Relaxed structures from a DFT study of interstitial H near the interface of pseudomorphic Si on Si0.75Ge0.25(001)

They can include metastable forms and reference structures, such as a clean host or a free molecule. Learned potentials proposed many of the starting structures, and made any amorphous part.

A periodic cell (Ge30HSi210, charge -1), relaxed in HSE06:
241
Lattice="12.287 0 0 0 12.287 0 0 0 32.6992" pbc="T T T"
Si 7.988 0.605 0.684
Si 11.671 1.873 0.69
Si 3.065 3.061 0.708
Si 6.74 4.329 0.686
Ge 10.439 5.527 0.712
Si 1.846 6.747 0.706
Si 5.519 8.001 0.704
Ge 9.204 9.221 0.712
Ge 0.636 10.405 0.688
Si 4.309 11.673 0.713
Si 2.427 4.896 2.049
Si 6.162 6.168 2.043
Ge 0.012 0.027 2.077
Si 3.692 1.227 2.069
Ge 7.377 2.467 2.071
Si 11.07 3.667 2.095
Si 9.841 7.378 2.111
Si 1.242 8.557 2.099
Si 4.9 9.83 2.077
Si 8.547 11.082 2.078
Si 1.881 0.617 3.449
Si 5.518 1.813 3.442
Si 0.607 4.316 3.441
Ge 4.286 5.549 3.419
Si 7.983 6.774 3.417
Si 3.067 9.222 3.449
Si 6.729 10.45 3.443
Si 9.248 3.058 3.458
Si 11.688 7.967 3.459
Ge 10.399 11.676 3.48
Si 6.141 0.004 4.813
Ge 1.218 2.458 4.844
Ge 8.611 4.925 4.827
Si 0.004 6.134 4.83
Si 3.642 7.389 4.815
Si 7.36 8.596 4.761
Si 11.073 9.798 4.802
Si 2.488 11.077 4.798
Si 9.806 1.257 4.868
Ge 4.912 3.659 4.851
Si 7.956 0.649 6.188
Si 11.636 1.842 6.237
Si 6.767 4.292 6.229
Si 10.479 5.514 6.218
Si 1.837 6.745 6.191
Ge 5.528 7.958 6.171
Ge 9.217 9.163 6.168
Ge 0.623 10.465 6.19
Si 4.298 11.726 6.167
Si 3.056 3.078 6.252
Si 1.217 8.576 7.541
Si 12.282 0.03 7.604
Si 3.686 1.237 7.579
Si 7.365 2.463 7.577
Si 11.055 3.682 7.597
Si 2.449 4.923 7.581
Si 6.135 6.108 7.583
Si 9.81 7.312 7.576
Ge 4.923 9.879 7.559
Ge 8.615 11.08 7.571
Si 1.847 0.637 8.94
Si 5.524 1.873 8.93
Si 9.203 3.058 8.944
Si 0.616 4.301 8.947
Si 4.299 5.495 8.937
Si 7.976 6.706 8.924
Ge 11.658 7.989 8.954
Ge 3.029 9.229 8.953
Si 6.771 10.454 8.952
Si 10.467 11.685 8.976
Ge 6.169 0.029 10.321
Si 9.81 1.225 10.308
Si 1.262 2.476 10.301
Si 4.909 3.681 10.321
Si 8.557 4.885 10.297
Si 0.02 6.125 10.32
Ge 7.384 8.581 10.315
Si 2.393 11.091 10.318
Ge 3.691 7.334 10.352
Si 11.048 9.854 10.355
Si 8.019 0.634 11.728
Ge 11.687 1.814 11.672
Si 3.073 3.084 11.69
Si 6.744 4.289 11.69
Ge 10.411 5.557 11.666
Si 1.817 6.727 11.72
Si 5.552 7.948 11.726
Si 9.215 9.252 11.717
Si 0.606 10.439 11.702
Ge 4.255 11.686 11.701
Si 1.242 8.594 13.038
Si 3.651 1.262 13.073
Si 7.372 2.469 13.064
Ge 11.052 3.691 13.104
Si 2.469 4.909 13.072
Si 6.15 6.119 13.078
Si 9.784 7.407 13.061
Ge 4.937 9.803 13.11
Si 8.589 11.072 13.09
Si 12.281 12.249 13.082
Si 1.837 0.584 14.405
Si 0.653 4.293 14.439
Si 4.303 5.532 14.439
Si 7.977 6.765 14.438
Ge 11.654 8.026 14.426
Si 3.045 9.182 14.439
Si 10.437 11.66 14.435
Ge 5.529 1.808 14.475
Si 9.168 3.096 14.454
Si 6.776 10.487 14.5
Si 2.416 11.031 15.743
Ge 9.789 1.226 15.824
Ge 1.246 2.435 15.826
Si 4.922 3.715 15.814
Si 8.588 4.934 15.811
Ge 0.018 6.131 15.831
Si 3.69 7.367 15.809
Si 7.376 8.605 15.796
Si 11.04 9.865 15.839
Si 6.008 12.215 15.927
Si 7.91 0.579 17.176
Si 11.657 1.845 17.208
Si 3.111 3.112 17.191
Si 6.761 4.302 17.173
Si 10.419 5.519 17.188
Si 1.876 6.776 17.203
Si 5.55 7.971 17.153
Si 9.203 9.214 17.167
Si 0.621 10.465 17.161
Si 4.017 11.573 17.37
H 2.705 11.152 18.362
Si 0.014 0.005 18.531
Si 7.378 2.451 18.52
Si 11.055 3.692 18.543
Si 2.466 4.931 18.544
Si 6.148 6.139 18.523
Si 9.831 7.378 18.525
Si 1.242 8.628 18.52
Si 4.955 9.773 18.545
Si 8.6 11.056 18.528
Si 3.701 1.294 18.55
Si 1.863 0.621 19.865
Si 5.547 1.865 19.889
Si 9.212 3.068 19.881
Si 0.618 4.307 19.887
Si 4.31 5.537 19.892
Si 7.988 6.763 19.878
Si 11.685 7.991 19.866
Si 3.084 9.229 19.87
Si 6.777 10.43 19.885
Si 10.45 11.675 19.869
Si 9.831 1.225 21.23
Si 1.225 2.454 21.228
Si 4.921 3.695 21.243
Si 8.6 4.917 21.229
Si 0.004 6.153 21.229
Si 3.679 7.381 21.232
Si 7.379 8.598 21.244
Si 11.065 9.832 21.223
Si 2.47 11.068 21.219
Si 6.145 12.285 21.223
Si 7.986 0.611 22.577
Si 11.671 1.85 22.582
Si 3.066 3.077 22.579
Si 6.762 4.308 22.59
Si 10.447 5.532 22.577
Si 1.847 6.756 22.585
Si 5.527 7.986 22.582
Si 9.227 9.214 22.583
Si 0.626 10.45 22.572
Si 4.302 11.677 22.58
Si 0.001 0.003 23.926
Si 3.688 1.235 23.928
Si 7.375 2.457 23.93
Si 11.056 3.689 23.933
Si 2.457 4.915 23.935
Si 6.147 6.151 23.938
Si 9.836 7.372 23.934
Si 1.231 8.605 23.927
Si 4.919 9.834 23.929
Si 8.605 11.059 23.931
Si 1.844 0.619 25.278
Si 5.53 1.846 25.279
Si 9.214 3.073 25.284
Si 0.614 4.302 25.284
Si 4.301 5.532 25.282
Si 7.992 6.76 25.286
Si 11.678 7.988 25.283
Si 3.074 9.22 25.277
Si 6.761 10.444 25.281
Si 10.447 11.676 25.282
Si 6.143 0.001 26.63
Si 9.831 1.231 26.636
Si 1.229 2.46 26.634
Si 4.916 3.687 26.631
Si 8.599 4.913 26.636
Si 0.001 6.145 26.636
Si 3.687 7.377 26.628
Si 7.377 8.603 26.633
Si 11.06 9.832 26.633
Si 2.459 11.063 26.628
Si 7.984 0.616 27.983
Si 11.675 1.847 27.988
Si 3.074 3.075 27.983
Si 6.754 4.299 27.986
Si 10.443 5.527 27.984
Si 1.846 6.763 27.982
Si 5.531 7.986 27.977
Si 9.217 9.22 27.985
Si 0.618 10.447 27.98
Si 4.299 11.676 27.983
Si 0.006 0.002 29.333
Si 3.687 1.234 29.337
Si 7.367 2.455 29.338
Si 11.059 3.689 29.343
Si 2.461 4.92 29.332
Si 6.135 6.143 29.332
Si 9.824 7.37 29.331
Si 1.233 8.606 29.333
Si 4.918 9.828 29.326
Si 8.601 11.063 29.337
Si 1.846 0.616 30.688
Si 5.525 1.845 30.697
Si 9.209 3.069 30.688
Si 0.623 4.306 30.686
Si 4.295 5.532 30.694
Si 7.975 6.76 30.678
Si 11.672 7.983 30.672
Si 3.083 9.212 30.683
Si 6.753 10.447 30.682
Si 10.448 11.682 30.681
Si 9.833 1.23 32.045
Si 1.231 2.462 32.04
Si 4.901 3.689 32.05
Si 8.572 4.913 32.023
Si 0.02 6.156 32.031
Si 7.34 8.595 32.027
Si 11.055 9.826 32.005
Si 2.498 11.063 32.025
Si 6.142 12.285 32.044
Si 3.683 7.373 32.053

A periodic cell (Ge30HSi210, net moment 1 μB), relaxed in HSE06:
241
Lattice="12.287 0 0 0 12.287 0 0 0 32.6992" pbc="T T T"
Si 7.986 0.604 0.685
Si 11.669 1.873 0.691
Si 3.063 3.06 0.71
Si 6.738 4.328 0.688
Ge 10.437 5.526 0.713
Si 1.844 6.747 0.708
Si 5.517 8.001 0.705
Ge 9.202 9.22 0.713
Ge 0.633 10.404 0.69
Si 4.307 11.673 0.714
Si 2.424 4.895 2.05
Si 6.159 6.167 2.044
Ge 0.01 0.026 2.078
Si 3.69 1.226 2.07
Ge 7.374 2.466 2.072
Si 11.068 3.667 2.096
Si 9.838 7.377 2.111
Si 1.239 8.557 2.1
Si 4.898 9.829 2.078
Si 8.545 11.081 2.078
Si 1.879 0.616 3.449
Si 5.515 1.812 3.442
Si 0.604 4.316 3.441
Ge 4.283 5.549 3.419
Si 7.981 6.774 3.417
Si 3.064 9.221 3.448
Si 6.727 10.45 3.443
Si 9.245 3.057 3.458
Si 11.685 7.966 3.459
Ge 10.397 11.676 3.479
Si 6.138 0.003 4.812
Ge 1.215 2.457 4.843
Ge 4.909 3.659 4.849
Ge 8.607 4.923 4.826
Si 0 6.133 4.83
Si 3.638 7.388 4.814
Si 7.357 8.595 4.76
Si 11.07 9.797 4.801
Si 2.485 11.077 4.797
Si 9.804 1.256 4.868
Si 7.953 0.649 6.186
Si 11.634 1.842 6.236
Si 6.764 4.291 6.227
Si 10.475 5.513 6.216
Si 1.833 6.744 6.19
Ge 5.525 7.957 6.169
Ge 9.214 9.161 6.167
Ge 0.62 10.464 6.188
Si 4.295 11.725 6.165
Si 3.053 3.077 6.25
Si 1.212 8.576 7.539
Si 12.279 0.029 7.601
Si 3.683 1.236 7.576
Si 7.363 2.462 7.575
Si 11.052 3.682 7.595
Si 2.445 4.921 7.579
Si 6.131 6.106 7.58
Si 9.806 7.31 7.575
Ge 4.92 9.877 7.555
Ge 8.612 11.078 7.567
Si 1.843 0.636 8.937
Si 5.52 1.872 8.926
Si 9.2 3.057 8.942
Si 0.612 4.302 8.945
Si 4.295 5.493 8.934
Si 7.971 6.704 8.922
Ge 3.026 9.228 8.948
Si 6.767 10.452 8.947
Ge 11.653 7.987 8.951
Si 10.464 11.683 8.972
Ge 6.165 0.028 10.314
Si 9.809 1.223 10.305
Si 1.257 2.475 10.296
Si 4.905 3.679 10.318
Si 8.554 4.882 10.295
Si 0.018 6.126 10.319
Ge 3.686 7.333 10.346
Ge 7.379 8.58 10.311
Si 2.388 11.089 10.312
Si 11.043 9.854 10.352
Si 8.014 0.633 11.721
Ge 11.685 1.814 11.67
Si 3.066 3.087 11.684
Si 6.739 4.289 11.687
Ge 10.407 5.557 11.663
Si 1.816 6.729 11.718
Si 5.547 7.942 11.719
Si 9.211 9.247 11.713
Si 0.603 10.437 11.698
Ge 4.251 11.685 11.69
Si 1.238 8.596 13.036
Si 3.635 1.256 13.061
Si 7.378 2.469 13.057
Ge 11.049 3.691 13.099
Si 2.464 4.909 13.069
Si 6.147 6.117 13.077
Si 9.781 7.404 13.059
Ge 4.921 9.798 13.097
Si 8.593 11.074 13.082
Si 12.278 12.246 13.077
Si 1.829 0.589 14.408
Si 0.648 4.297 14.434
Si 4.298 5.532 14.434
Si 7.976 6.76 14.435
Ge 11.652 8.02 14.422
Si 3.042 9.175 14.443
Si 10.436 11.659 14.432
Ge 5.507 1.838 14.453
Si 9.166 3.1 14.454
Si 6.776 10.45 14.476
Si 2.418 11.034 15.745
Ge 9.793 1.228 15.815
Ge 1.234 2.44 15.822
Si 4.914 3.724 15.822
Si 8.587 4.935 15.813
Ge 0.016 6.13 15.832
Si 3.688 7.361 15.809
Si 7.38 8.594 15.803
Si 11.033 9.859 15.83
Si 6.113 12.252 15.851
Si 7.936 0.591 17.21
Si 11.655 1.846 17.212
Si 3.099 3.11 17.189
Si 6.759 4.309 17.174
Si 10.419 5.518 17.189
Si 1.876 6.772 17.202
Si 5.545 7.968 17.151
Si 9.206 9.21 17.172
Si 0.608 10.458 17.151
Si 4.152 11.619 17.265
H 2.903 11.177 18.232
Si 0.016 0.004 18.532
Si 3.7 1.29 18.549
Si 7.372 2.465 18.533
Si 11.052 3.692 18.547
Si 6.149 6.143 18.532
Si 9.834 7.376 18.529
Si 1.247 8.626 18.52
Si 4.959 9.776 18.546
Si 8.607 11.048 18.54
Si 2.464 4.93 18.55
Si 1.856 0.639 19.881
Si 5.546 1.858 19.898
Si 9.213 3.071 19.89
Si 0.614 4.309 19.889
Si 4.31 5.535 19.894
Si 7.991 6.763 19.883
Si 11.687 7.995 19.871
Si 3.093 9.212 19.884
Si 6.778 10.436 19.897
Si 10.457 11.672 19.88
Si 6.148 -0.001 21.236
Si 9.832 1.226 21.234
Si 1.222 2.466 21.242
Si 4.918 3.694 21.247
Si 8.6 4.918 21.236
Si 0.003 6.154 21.233
Si 3.685 7.371 21.246
Si 7.378 8.595 21.247
Si 11.065 9.83 21.231
Si 2.474 11.069 21.221
Si 7.99 0.612 22.585
Si 11.669 1.849 22.589
Si 3.068 3.078 22.588
Si 6.762 4.306 22.594
Si 10.446 5.534 22.582
Si 1.843 6.758 22.592
Si 5.53 7.986 22.592
Si 9.224 9.215 22.589
Si 0.625 10.45 22.573
Si 4.304 11.678 22.587
Si 0.003 0.002 23.932
Si 3.687 1.234 23.935
Si 7.376 2.457 23.936
Si 11.057 3.691 23.938
Si 2.456 4.917 23.942
Si 6.146 6.147 23.944
Si 9.834 7.372 23.939
Si 1.232 8.608 23.933
Si 4.918 9.834 23.936
Si 8.605 11.059 23.939
Si 1.843 0.619 25.285
Si 5.53 1.845 25.285
Si 9.215 3.073 25.288
Si 0.613 4.303 25.29
Si 4.301 5.532 25.289
Si 7.991 6.759 25.29
Si 11.677 7.991 25.286
Si 3.074 9.221 25.284
Si 6.76 10.445 25.287
Si 10.449 11.675 25.287
Si 6.142 0.001 26.636
Si 9.832 1.231 26.64
Si 1.228 2.461 26.639
Si 4.915 3.686 26.636
Si 8.599 4.913 26.64
Si 0 6.147 26.639
Si 3.686 7.377 26.634
Si 7.375 8.602 26.637
Si 11.06 9.832 26.638
Si 2.458 11.064 26.635
Si 7.984 0.616 27.986
Si 11.674 1.848 27.992
Si 3.074 3.075 27.987
Si 6.754 4.299 27.989
Si 10.442 5.528 27.988
Si 1.845 6.763 27.986
Si 5.53 7.986 27.981
Si 9.216 9.219 27.989
Si 0.617 10.447 27.985
Si 4.299 11.676 27.988
Si 0.004 0.002 29.337
Si 3.686 1.234 29.341
Si 7.366 2.455 29.341
Si 11.057 3.689 29.346
Si 2.459 4.92 29.335
Si 6.134 6.142 29.335
Si 9.823 7.37 29.334
Si 1.232 8.606 29.337
Si 4.917 9.827 29.33
Si 8.599 11.063 29.34
Si 1.845 0.616 30.692
Si 5.524 1.845 30.7
Si 9.208 3.069 30.69
Si 0.621 4.306 30.689
Si 4.294 5.532 30.696
Si 7.974 6.76 30.68
Si 11.67 7.983 30.674
Si 3.082 9.211 30.686
Si 6.752 10.447 30.685
Si 10.447 11.682 30.683
Si 9.831 1.23 32.047
Si 1.229 2.461 32.042
Si 8.57 4.912 32.025
Si 0.018 6.155 32.033
Si 7.339 8.595 32.029
Si 11.053 9.826 32.007
Si 2.496 11.063 32.028
Si 6.14 12.284 32.046
Si 4.899 3.688 32.051
Si 3.681 7.373 32.055

A periodic cell (Ge60Si420), relaxed in HSE06:
480
Lattice="12.287 12.287 0 -12.287 12.287 0 0 0 32.6992" pbc="T T T"
Si -0.616 1.872 0.69
Ge -1.848 5.526 0.712
Si 1.847 6.746 0.707
Si -6.767 8 0.704
Si 5.52 8 0.704
Ge -3.082 9.22 0.712
Ge 9.205 9.22 0.712
Ge 0.636 10.404 0.688
Si -7.978 11.673 0.713
Si 4.309 11.673 0.713
Si -4.299 12.891 0.684
Si 7.988 12.891 0.684
Si -0.616 14.159 0.69
Si -9.222 15.347 0.709
Si 3.065 15.347 0.709
Si -5.546 16.615 0.687
Si 6.741 16.615 0.687
Ge -1.848 17.813 0.712
Si 1.847 19.033 0.707
Ge 0.636 22.691 0.688
Si 2.428 4.895 2.049
Si -6.124 6.167 2.043
Si 6.163 6.167 2.043
Si 2.428 17.182 2.049
Ge 0.013 0.026 2.077
Si -1.216 3.666 2.095
Si -2.445 7.377 2.11
Si 1.243 8.557 2.098
Si -7.385 9.829 2.077
Si 4.902 9.829 2.077
Si -3.739 11.081 2.077
Si 8.549 11.081 2.077
Ge 0.013 12.313 2.077
Si -8.594 13.514 2.069
Si 3.693 13.514 2.069
Ge -4.909 14.753 2.071
Ge 7.378 14.753 2.071
Si -1.216 15.954 2.095
Si -2.445 19.665 2.11
Si 1.243 20.844 2.098
Si 0.608 4.316 3.44
Ge 4.288 5.548 3.418
Si -4.302 6.774 3.417
Si -9.219 9.221 3.447
Si 3.068 9.221 3.447
Si -5.556 10.45 3.443
Si 6.731 10.45 3.443
Si -10.404 12.903 3.448
Si 1.883 12.903 3.448
Si -6.768 14.099 3.442
Si 5.519 14.099 3.442
Si 0.608 16.603 3.44
Ge 4.288 17.835 3.418
Si -4.302 19.061 3.417
Si -3.038 3.058 3.458
Si -0.598 7.967 3.458
Ge -1.886 11.677 3.479
Ge 10.401 11.677 3.479
Si -3.038 15.345 3.458
Si -0.598 20.254 3.458
Ge 1.221 2.458 4.842
Ge -3.674 4.924 4.826
Si 0.005 6.134 4.829
Si 3.644 7.388 4.813
Si -4.924 8.596 4.76
Si 7.363 8.596 4.76
Si -1.211 9.799 4.8
Si -9.796 11.077 4.796
Si 2.491 11.077 4.796
Si -6.143 12.29 4.812
Si 6.144 12.29 4.812
Ge 1.221 14.745 4.842
Ge -7.373 15.946 4.85
Ge 4.914 15.946 4.85
Ge -3.674 17.211 4.826
Si 0.005 18.421 4.829
Si 3.644 19.675 4.813
Si -1.211 22.086 4.8
Si -2.478 13.544 4.868
Si 9.809 13.544 4.868
Si -0.647 1.844 6.237
Si -1.806 5.515 6.217
Si 1.839 6.744 6.189
Ge -6.756 7.957 6.169
Ge 5.531 7.957 6.169
Ge -3.067 9.163 6.167
Ge 0.626 10.465 6.187
Si -7.986 11.726 6.165
Si 4.301 11.726 6.165
Si -4.328 12.936 6.187
Si 7.959 12.936 6.187
Si -0.647 14.131 6.237
Si -5.517 16.579 6.229
Si 6.77 16.579 6.229
Si -1.806 17.802 6.217
Si 1.839 19.031 6.189
Ge -3.067 21.45 6.167
Ge 0.626 22.752 6.187
Si 3.058 3.078 6.251
Si 3.058 15.365 6.251
Si 1.22 8.577 7.537
Si 1.22 20.864 7.537
Si -0.001 0.03 7.6
Si -1.227 3.685 7.596
Si 2.452 4.923 7.58
Si -2.475 7.313 7.575
Ge -7.36 9.878 7.555
Ge 4.927 9.878 7.555
Ge -3.668 11.079 7.569
Ge 8.619 11.079 7.569
Si -0.001 12.317 7.6
Si -8.597 13.524 7.576
Si 3.69 13.524 7.576
Si -4.916 14.75 7.577
Si 7.371 14.75 7.577
Si -1.227 15.972 7.596
Si 2.452 17.21 7.58
Si -6.15 18.394 7.581
Si 6.137 18.394 7.581
Si -2.475 19.6 7.575
Si 0.62 4.306 8.949
Si 4.302 5.493 8.936
Si -4.31 6.708 8.921
Ge 3.033 9.229 8.948
Si -5.513 10.452 8.949
Si 6.774 10.452 8.949
Si -10.437 12.925 8.937
Si 1.85 12.925 8.937
Si -6.76 14.16 8.928
Si 5.527 14.16 8.928
Si -3.077 15.346 8.944
Si 9.21 15.346 8.944
Si 0.62 16.593 8.949
Si 4.301 17.78 8.936
Si -4.31 18.995 8.921
Ge 3.033 21.516 8.948
Ge -0.625 7.989 8.95
Si -1.814 11.684 8.972
Si 10.473 11.684 8.972
Ge -0.625 20.276 8.95
Si 1.266 2.477 10.297
Si -3.724 4.888 10.292
Si 0.027 6.132 10.323
Ge 3.693 7.335 10.347
Ge -4.903 8.581 10.315
Ge 7.384 8.581 10.315
Si -9.891 11.09 10.312
Si 2.396 11.09 10.312
Ge -6.113 12.316 10.316
Ge 6.174 12.316 10.316
Si -2.465 13.511 10.306
Si 9.822 13.511 10.306
Si 1.266 14.764 10.297
Si -7.376 15.966 10.321
Si 4.911 15.966 10.321
Si -3.724 17.175 10.292
Si 0.027 18.419 10.323
Ge 3.693 19.622 10.347
Si -1.233 9.854 10.35
Si -1.233 22.141 10.35
Ge -0.589 1.813 11.675
Si 3.073 3.084 11.689
Ge -1.872 5.56 11.665
Si 1.825 6.734 11.724
Si -6.737 7.944 11.726
Si 5.55 7.944 11.726
Si -3.065 9.247 11.709
Si 9.222 9.247 11.709
Si 0.612 10.438 11.699
Ge -8.028 11.687 11.692
Ge 4.259 11.687 11.692
Si -4.261 12.922 11.719
Si 8.026 12.922 11.719
Ge -0.589 14.1 11.675
Si 3.073 15.371 11.689
Si -5.538 16.583 11.683
Si 6.749 16.583 11.683
Ge -1.872 17.847 11.665
Si 1.825 19.021 11.724
Si 0.612 22.725 11.699
Si 1.25 8.603 13.044
Si -4.897 14.764 13.047
Si 7.39 14.764 13.047
Si 1.25 20.89 13.044
Ge -1.23 3.693 13.098
Si 2.47 4.91 13.071
Si -2.501 7.407 13.062
Ge -7.363 9.802 13.104
Ge 4.924 9.802 13.104
Si -3.678 11.074 13.075
Si 8.609 11.074 13.075
Si 0.011 12.245 13.084
Si -8.645 13.541 13.069
Si 3.642 13.541 13.069
Ge -1.23 15.98 13.098
Si 2.47 17.197 13.071
Si -6.135 18.404 13.08
Si 6.152 18.404 13.08
Si -2.501 19.694 13.062
Si 0.011 24.532 13.084
Si 0.654 4.297 14.435
Si 4.303 5.529 14.439
Si -4.309 6.765 14.44
Ge -0.626 8.02 14.423
Si -1.838 11.663 14.43
Si 10.449 11.663 14.43
Si -10.443 12.864 14.431
Si 1.844 12.864 14.431
Ge -6.76 14.135 14.438
Ge 5.527 14.135 14.438
Si 0.654 16.584 14.435
Si 4.303 17.816 14.439
Si -4.309 19.052 14.44
Ge -0.626 20.307 14.423
Si 3.046 9.189 14.465
Si -5.492 10.454 14.463
Si 6.795 10.454 14.463
Si -3.112 15.39 14.451
Si 9.175 15.39 14.451
Si 3.046 21.476 14.465
Ge 1.242 2.439 15.822
Si -3.697 4.935 15.811
Ge 0.019 6.129 15.832
Si 3.692 7.362 15.809
Si -4.906 8.603 15.806
Si 7.381 8.603 15.806
Si -1.241 9.863 15.828
Si -9.833 11.042 15.804
Si 2.454 11.042 15.804
Si -6.147 12.264 15.826
Si 6.141 12.264 15.826
Ge -2.48 13.519 15.813
Ge 9.807 13.519 15.813
Ge 1.242 14.726 15.822
Si -7.37 16.004 15.825
Si 4.917 16.004 15.825
Si -3.697 17.222 15.811
Ge 0.019 18.416 15.832
Si 3.692 19.649 15.809
Si -1.241 22.15 15.828
Si -0.624 1.845 17.209
Si -1.867 5.516 17.188
Si 1.882 6.764 17.201
Si -6.753 7.992 17.158
Si 5.534 7.992 17.158
Si -3.074 9.215 17.172
Si 9.213 9.215 17.172
Si 0.612 10.454 17.17
Si -7.996 11.661 17.164
Si 4.291 11.661 17.164
Si -4.336 12.887 17.198
Si 7.951 12.887 17.198
Si -0.624 14.132 17.209
Si -9.181 15.369 17.194
Si 3.106 15.369 17.194
Si -5.528 16.602 17.172
Si 6.759 16.602 17.172
Si -1.867 17.804 17.188
Si 1.882 19.051 17.201
Si 0.612 22.741 17.17
Si -1.239 3.688 18.545
Si 2.468 4.914 18.545
Si -6.143 6.154 18.524
Si 6.144 6.154 18.524
Si -2.458 7.374 18.527
Si 1.234 8.611 18.526
Si -7.375 9.826 18.521
Si 4.912 9.826 18.521
Si -3.695 11.049 18.535
Si 8.592 11.049 18.535
Si -0.001 12.285 18.538
Si 12.286 12.285 18.538
Si -8.591 13.51 18.526
Si 3.696 13.51 18.526
Si -4.923 14.751 18.527
Si 7.364 14.751 18.527
Si -1.239 15.975 18.545
Si 2.468 17.201 18.545
Si -2.458 19.661 18.527
Si 1.234 20.898 18.526
Si 0.614 4.304 19.884
Si 4.309 5.534 19.888
Si -4.302 6.763 19.88
Si -0.611 7.987 19.875
Si -9.214 9.22 19.881
Si 3.073 9.22 19.881
Si -5.536 10.438 19.883
Si 6.751 10.438 19.883
Si -1.847 11.668 19.882
Si 10.44 11.668 19.882
Si -10.44 12.905 19.879
Si 1.847 12.905 19.879
Si -6.757 14.13 19.884
Si 5.53 14.13 19.884
Si -3.081 15.355 19.887
Si 9.206 15.355 19.887
Si 0.614 16.591 19.884
Si 4.309 17.821 19.888
Si -4.302 19.05 19.88
Si -0.611 20.274 19.875
Si 1.228 2.459 21.231
Si -3.69 4.917 21.231
Si 0.001 6.147 21.232
Si 3.686 7.377 21.233
Si -4.918 8.6 21.236
Si 7.369 8.6 21.236
Si -1.23 9.826 21.231
Si -9.827 11.063 21.232
Si 2.46 11.063 21.232
Si -6.142 12.286 21.233
Si 6.145 12.286 21.233
Si -2.461 13.512 21.233
Si 9.826 13.512 21.233
Si 1.228 14.746 21.231
Si -7.371 15.974 21.235
Si 4.916 15.974 21.235
Si -3.69 17.204 21.231
Si 0.001 18.434 21.232
Si 3.686 19.664 21.233
Si -1.23 22.113 21.231
Si -0.616 1.843 22.58
Si 3.07 3.075 22.582
Si -1.844 5.53 22.58
Si 1.843 6.761 22.583
Si -6.76 7.987 22.586
Si 5.527 7.987 22.586
Si -3.073 9.214 22.584
Si 9.214 9.214 22.584
Si 0.614 10.446 22.58
Si -7.986 11.676 22.584
Si 4.301 11.676 22.584
Si -4.301 12.897 22.585
Si 7.986 12.897 22.585
Si -0.616 14.13 22.58
Si 3.07 15.362 22.582
Si -5.529 16.587 22.586
Si 6.758 16.587 22.586
Si -1.844 17.817 22.58
Si 1.843 19.048 22.583
Si 0.614 22.733 22.58
Si -0.001 0.001 23.932
Si -1.23 3.687 23.931
Si 2.455 4.917 23.933
Si -6.145 6.143 23.935
Si 6.142 6.143 23.935
Si -2.458 7.371 23.933
Si 1.227 8.604 23.933
Si -7.372 9.832 23.934
Si 4.915 9.832 23.934
Si -3.686 11.057 23.937
Si 8.601 11.057 23.937
Si -0.002 12.288 23.932
Si -8.602 13.519 23.933
Si 3.685 13.519 23.933
Si -4.914 14.742 23.934
Si 7.373 14.742 23.934
Si -1.23 15.974 23.931
Si 2.455 17.204 23.933
Si -2.458 19.658 23.933
Si 1.227 20.891 23.933
Si -3.072 3.07 25.284
Si 0.613 4.303 25.283
Si 4.299 5.529 25.283
Si -4.3 6.756 25.284
Si -0.616 7.988 25.284
Si -9.216 9.219 25.283
Si 3.071 9.219 25.283
Si -5.53 10.443 25.285
Si 6.757 10.443 25.285
Si -1.843 11.674 25.286
Si 10.444 11.674 25.286
Si -10.446 12.905 25.283
Si 1.841 12.905 25.283
Si -6.759 14.13 25.283
Si 5.528 14.13 25.283
Si -3.072 15.357 25.284
Si 0.613 16.59 25.283
Si 4.299 17.816 25.283
Si -4.3 19.043 25.284
Si -0.616 20.275 25.284
Si 1.228 2.461 26.635
Si -3.689 4.911 26.635
Si -0.002 6.145 26.636
Si 3.684 7.374 26.63
Si -4.914 8.599 26.634
Si 7.373 8.599 26.634
Si -1.229 9.83 26.636
Si -9.83 11.062 26.633
Si 2.457 11.062 26.633
Si -6.146 12.287 26.634
Si 6.141 12.287 26.634
Si -2.457 13.517 26.639
Si 9.83 13.517 26.639
Si 1.228 14.748 26.635
Si -7.373 15.972 26.632
Si 4.914 15.972 26.632
Si -3.689 17.198 26.635
Si -0.002 18.432 26.636
Si 3.684 19.661 26.63
Si -1.229 22.117 26.636
Si -0.613 1.847 27.989
Si 3.073 3.074 27.985
Si -1.847 5.526 27.985
Si 1.844 6.761 27.983
Si -6.758 7.983 27.979
Si 5.529 7.983 27.979
Si -3.073 9.217 27.986
Si 9.214 9.217 27.986
Si 0.616 10.446 27.983
Si -7.989 11.675 27.986
Si 4.298 11.675 27.986
Si -4.305 12.902 27.985
Si 7.982 12.902 27.985
Si -0.613 14.134 27.989
Si 3.073 15.361 27.985
Si -5.533 16.584 27.986
Si 6.754 16.584 27.986
Si -1.847 17.813 27.985
Si 1.844 19.048 27.983
Si 0.616 22.733 27.983
Si -1.23 3.688 29.344
Si 2.459 4.919 29.333
Si 6.134 6.14 29.333
Si -2.464 7.369 29.331
Si 1.232 8.605 29.334
Si -7.37 9.826 29.327
Si 4.917 9.826 29.327
Si -3.688 11.061 29.337
Si 8.599 11.061 29.337
Si -12.282 12.289 29.334
Si 0.005 12.289 29.334
Si -8.601 13.52 29.339
Si 3.686 13.52 29.339
Si -4.921 14.741 29.339
Si 7.366 14.741 29.339
Si -1.23 15.975 29.344
Si 2.459 17.206 29.333
Si 6.134 18.427 29.333
Si -2.464 19.656 29.331
Si 1.232 20.892 29.334
Si 0.622 4.305 30.687
Si 4.295 5.531 30.694
Si -4.312 6.758 30.679
Si -0.616 7.982 30.673
Si -9.205 9.21 30.684
Si 3.082 9.21 30.684
Si -5.535 10.445 30.684
Si 6.752 10.446 30.684
Si -1.84 11.681 30.681
Si 10.447 11.681 30.681
Si -10.442 12.903 30.69
Si 1.845 12.903 30.69
Si -6.763 14.131 30.698
Si 5.524 14.131 30.698
Si -3.079 15.355 30.688
Si 9.208 15.355 30.688
Si 0.622 16.592 30.687
Si 4.295 17.818 30.694
Si -4.312 19.046 30.679
Si -0.616 20.269 30.673
Si 1.231 2.461 32.041
Si -3.715 4.912 32.023
Si 0.02 6.155 32.031
Si -4.946 8.594 32.027
Si 7.341 8.594 32.027
Si -1.232 9.826 32.005
Si -9.789 11.062 32.026
Si 2.498 11.062 32.026
Si -6.145 12.284 32.044
Si 6.142 12.284 32.044
Si -2.454 13.517 32.045
Si 9.833 13.517 32.045
Si 1.231 14.748 32.041
Si -3.715 17.199 32.023
Si 0.02 18.442 32.031
Si -1.232 22.113 32.005
Si 3.683 7.372 32.053
Si -7.386 15.975 32.05
Si 4.901 15.975 32.05
Si 3.683 19.659 32.053
